Relaxed crystal structures

Tl2SeI2Br4 (I4/m), relaxed in r2SCAN+rVV10:
{"group": "I4/m", "cell": {"a": 7.243, "c": 11.213}, "sites": [["Tl", "4d", 0, 0.5, 0.25], ["Se", "2a", 0, 0, 0], ["I", "4e", 0, 0, 0.2504], ["Br", "8h", 0.197, 0.2974, 0]]}

Ge4Te2IBr3 (R3m), relaxed in r2SCAN+rVV10:
{"group": "R3m", "cell": {"a": 4.127, "c": 59.029}, "sites": [["Br", "3a", 0, 0, 0], ["Ge", "3a", 0, 0, 0.6931], ["Te", "3a", 0, 0, 0.3894], ["Ge", "3a", 0, 0, 0.086], ["Br", "3a", 0, 0, 0.7787], ["Br", "3a", 0, 0, 0.4963], ["Ge", "3a", 0, 0, 0.1893], ["Te", "3a", 0, 0, 0.8855], ["Ge", "3a", 0, 0, 0.5818], ["I", "3a", 0, 0, 0.2789]]}

Ge3TeI2Br2 (P-3m1), relaxed in r2SCAN+rVV10:
{"group": "P-3m1", "cell": {"a": 4.143, "c": 16.602}, "sites": [["Te", "1a", 0, 0, 0], ["Ge", "2d", "1/3", "2/3", 0.1057], ["Br", "2d", "2/3", "1/3", 0.1984], ["I", "2d", "1/3", "2/3", 0.3926], ["Ge", "1b", 0, 0, 0.5]]}

Sn3TeI2Br2 (P-3m1), relaxed in r2SCAN+rVV10:
{"group": "P-3m1", "cell": {"a": 4.422, "c": 16.927}, "sites": [["Te", "1a", 0, 0, 0], ["Sn", "2d", "1/3", "2/3", 0.1113], ["Br", "2d", "2/3", "1/3", 0.2049], ["I", "2d", "1/3", "2/3", 0.3884], ["Sn", "1b", 0, 0, 0.5]]}

Sn3SeI2Br2 (P-3m1), relaxed in r2SCAN+rVV10:
{"group": "P-3m1", "cell": {"a": 4.342, "c": 16.859}, "sites": [["Se", "1a", 0, 0, 0], ["Sn", "2d", "1/3", "2/3", 0.0996], ["I", "2d", "2/3", "1/3", 0.2146], ["Br", "2d", "1/3", "2/3", 0.4023], ["Sn", "1b", 0, 0, 0.5]]}

In3IBr2 (Cmcm), relaxed in r2SCAN+rVV10:
{"group": "Cmcm", "cell": {"a": 13.78, "b": 12.402, "c": 4.6}, "sites": [["In", "4c", 0, 0.3974, 0.25], ["I", "4c", 0, 0.1434, 0.25], ["In", "8g", 0.3222, 0.3969, 0.25], ["Br", "8g", 0.337, 0.1546, 0.25]]}

In2IBr (C2/m), relaxed in r2SCAN:
{"group": "C2/m", "cell": {"a": 12.721, "b": 4.724, "c": 9.402, "beta": 90.27}, "sites": [["In", "4i", 0.3908, 0, 0.1123], ["In", "4i", 0.396, 0, 0.642], ["Br", "4i", 0.1552, 0, 0.1206], ["I", "4i", 0.1434, 0, 0.626]]}

Ge3TeI2Br2 (Cm), relaxed in r2SCAN+rVV10:
{"group": "Cm", "cell": {"a": 7.263, "b": 4.147, "c": 16.562, "beta": 89.91}, "sites": [["Te", "2a", 0, 0, 0], ["Ge", "2a", 0.3459, 0, 0.1042], ["I", "2a", 0.6586, 0, 0.2122], ["Br", "2a", 0.3385, 0, 0.4068], ["Ge", "2a", 0.0482, 0, 0.5001], ["Br", "2a", 0.6737, 0, 0.5931], ["I", "2a", 0.3311, 0, 0.7879], ["Ge", "2a", 0.6815, 0, 0.8959]]}

Ge3TeI2Br2 (Cm), relaxed in r2SCAN+rVV10:
{"group": "Cm", "cell": {"a": 7.349, "b": 4.137, "c": 16.531, "beta": 90.04}, "sites": [["Te", "2a", 0, 0, 0], ["Ge", "2a", 0.3723, 0, 0.1062], ["Br", "2a", 0.6422, 0, 0.2007], ["I", "2a", 0.3095, 0, 0.3946], ["Ge", "2a", 0.9799, 0, 0.5011], ["I", "2a", 0.6489, 0, 0.6078], ["Br", "2a", 0.3201, 0, 0.8018], ["Ge", "2a", 0.7, 0, 0.8946]]}

Ge3TeI2Br2 (C2), relaxed in r2SCAN+rVV10:
{"group": "C2", "cell": {"a": 7.173, "b": 4.255, "c": 16.525, "beta": 89.95}, "sites": [["Te", "2a", 0, 0, 0], ["Ge", "4c", 0.3259, 0.068, 0.1058], ["Br", "4c", 0.6738, 0.9676, 0.1997], ["I", "4c", 0.3367, 0.9627, 0.3936], ["Ge", "2b", 0, 0.9645, 0.5]]}

Ge3TeI2Br2 (C2), relaxed in r2SCAN:
{"group": "C2", "cell": {"a": 7.241, "b": 4.335, "c": 17.056, "beta": 89.91}, "sites": [["Te", "2a", 0, 0, 0], ["Ge", "4c", 0.323, 0.0798, 0.1025], ["Br", "4c", 0.6763, 0.9651, 0.1937], ["I", "4c", 0.3379, 0.9574, 0.3977], ["Ge", "2b", 0, 0.9595, 0.5]]}
